Relaxed crystal structures

Cs3(SO4)F (P-43m), relaxed in HSE06:
{"group": "P-43m", "cell": {"a": 5.977}, "sites": [["Cs", "3c", 0, 0.5, 0.5], ["S", "1a", 0, 0, 0], ["O", "4e", 0.1431, 0.1431, 0.1431], ["F", "1b", 0.5, 0.5, 0.5]]}

CsHgF3 (Pm-3m), relaxed in HSE06:
{"group": "Pm-3m", "cell": {"a": 4.613}, "sites": [["Cs", "1b", 0.5, 0.5, 0.5], ["Hg", "1a", 0, 0, 0], ["F", "3d", 0.5, 0, 0]]}

Cs2HgF4 (I4/mmm), relaxed in HSE06:
{"group": "I4/mmm", "cell": {"a": 4.687, "c": 14.568}, "sites": [["Cs", "4e", 0, 0, 0.3567], ["Hg", "2a", 0, 0, 0], ["F", "4c", 0, 0.5, 0], ["F", "4e", 0, 0, 0.1531]]}

CsPbF3 (Pm-3m), relaxed in HSE06:
{"group": "Pm-3m", "cell": {"a": 4.868}, "sites": [["Cs", "1b", 0.5, 0.5, 0.5], ["Pb", "1a", 0, 0, 0], ["F", "3d", 0.5, 0, 0]]}

CsAuF2 (I4/mcm), relaxed in HSE06:
{"group": "I4/mcm", "cell": {"a": 7.141, "c": 7.843}, "sites": [["Cs", "4a", 0, 0, 0.25], ["Au", "4d", 0, 0.5, 0], ["F", "8h", 0.1961, 0.6961, 0]]}

Cs2AuSF (Cmcm), relaxed in HSE06:
{"group": "Cmcm", "cell": {"a": 5.152, "b": 22.523, "c": 6.022}, "sites": [["Cs", "4c", 0, 0.2837, 0.25], ["Cs", "4c", 0, 0.5924, 0.25], ["Au", "4a", 0, 0, 0], ["S", "4c", 0, 0.9208, 0.25], ["F", "4c", 0, 0.7182, 0.25]]}

Cs2AuOF (Cmcm), relaxed in HSE06:
{"group": "Cmcm", "cell": {"a": 5.971, "b": 19.607, "c": 5.992}, "sites": [["Au", "4a", 0, 0, 0], ["O", "4c", 0, 0.0682, 0.25], ["Cs", "4c", 0, 0.5834, 0.25], ["Cs", "4c", 0, 0.2208, 0.25], ["F", "4c", 0, 0.7252, 0.25]]}

CsHgOF (P21/m), relaxed in HSE06:
{"group": "P2_1/m", "cell": {"a": 5.635, "b": 6.384, "c": 6.773, "beta": 106.06}, "sites": [["Hg", "2a", 0, 0, 0], ["O", "2e", 0.7976, 0.25, 0.8899], ["F", "2e", 0.1813, 0.25, 0.356], ["Cs", "2e", 0.7045, 0.25, 0.4338]]}

CsHgOF (C2/m), relaxed in HSE06:
{"group": "C2/m", "cell": {"a": 14.705, "b": 5.029, "c": 6.611, "beta": 108.09}, "sites": [["Hg", "2a", 0, 0, 0], ["Hg", "2c", 0, 0, 0.5], ["O", "4i", 0.0798, 0, 0.8054], ["F", "4i", 0.1576, 0, 0.3503], ["Cs", "4i", 0.7181, 0, 0.2252]]}

CsHgOF (Cmc21), relaxed in HSE06:
{"group": "Cmc2_1", "cell": {"a": 5.098, "b": 13.896, "c": 6.622}, "sites": [["Hg", "4a", 0, -0.0015, 0], ["O", "4a", 0, 0.0799, 0.7521], ["F", "4a", 0, 0.1591, 0.2441], ["Cs", "4a", 0, 0.7144, 0.077]]}

CsHgSF (C2/m), relaxed in HSE06:
{"group": "C2/m", "cell": {"a": 16.244, "b": 5.122, "c": 7.187, "beta": 112.77}, "sites": [["Hg", "2a", 0, 0, 0], ["Hg", "2c", 0, 0, 0.5], ["S", "4i", 0.0998, 0, 0.8377], ["F", "4i", 0.1442, 0, 0.3658], ["Cs", "4i", 0.7012, 0, 0.2589]]}

CsTlOF2 (Cmcm), relaxed in HSE06:
{"group": "Cmcm", "cell": {"a": 6.586, "b": 11.629, "c": 6.077}, "sites": [["Tl", "4a", 0, 0, 0], ["Cs", "4c", 0, 0.3308, 0.25], ["O", "4c", 0, 0.8834, 0.25], ["F", "8g", 0.2237, 0.0954, 0.25]]}

CsTlOF2 (Cmc21), relaxed in HSE06:
{"group": "Cmc2_1", "cell": {"a": 4.706, "b": 13.93, "c": 6.551}, "sites": [["Tl", "4a", 0, -0.0166, 0], ["O", "4a", 0, 0.0862, 0.7733], ["F", "4a", 0, 0.1291, 0.24], ["F", "4a", 0, 0.4721, -0.0153], ["Cs", "4a", 0, 0.6889, -0.0149]]}

CsTlOF2 (C2/m), relaxed in HSE06:
{"group": "C2/m", "cell": {"a": 12.479, "b": 6.62, "c": 6.14, "beta": 105.31}, "sites": [["Tl", "2a", 0, 0, 0], ["Tl", "2c", 0, 0, 0.5], ["O", "4i", 0.1118, 0, 0.316], ["F", "8j", 0.0955, 0.2172, 0.816], ["Cs", "4i", 0.686, 0, 0.2036]]}

Cs2TlF5 (P4/mmm), relaxed in HSE06:
{"group": "P4/mmm", "cell": {"a": 6.76, "c": 4.445}, "sites": [["Tl", "1a", 0, 0, 0], ["F", "1b", 0, 0, 0.5], ["F", "4j", 0.2223, 0.2223, 0], ["Cs", "2e", 0, 0.5, 0.5]]}

CsHgSF (P-1), relaxed in HSE06:
{"group": "P-1", "cell": {"a": 5.009, "b": 8.3, "c": 7.149, "alpha": 109.49, "beta": 96.47, "gamma": 103.6}, "sites": [["Hg", "1a", 0, 0, 0], ["Hg", "1b", 0, 0, 0.5], ["S", "2i", -0.0052, 0.192, 0.8244], ["F", "2i", 0.1352, 0.2904, 0.3649], ["Cs", "2i", 0.6687, 0.4095, 0.2545]]}

CsHgSeF (C2/m), relaxed in HSE06:
{"group": "C2/m", "cell": {"a": 16.423, "b": 5.258, "c": 7.378, "beta": 113.37}, "sites": [["Hg", "2a", 0, 0, 0], ["Hg", "2c", 0, 0, 0.5], ["Se", "4i", 0.1074, 0, 0.8453], ["F", "4i", 0.1446, 0, 0.3689], ["Cs", "4i", 0.6945, 0, 0.2746]]}

CsAuOF2 (P21/m), relaxed in HSE06:
{"group": "P2_1/m", "cell": {"a": 5.292, "b": 6.681, "c": 7.235, "beta": 109.03}, "sites": [["Au", "2a", 0, 0, 0], ["O", "2e", 0.7976, 0.25, -0.011], ["F", "4f", 0.1342, 0.0168, 0.2836], ["Cs", "2e", 0.6743, 0.25, 0.3685]]}

CsAuClF (C2/m), relaxed in HSE06:
{"group": "C2/m", "cell": {"a": 14.268, "b": 5.125, "c": 8.562, "beta": 90.34}, "sites": [["Au", "2a", 0, 0, 0], ["Au", "2c", 0, 0, 0.5], ["F", "4i", 0.1386, 0, -0.0185], ["Cl", "4i", 0.1579, 0, 0.5266], ["Cs", "4i", 0.6933, 0, 0.7962]]}
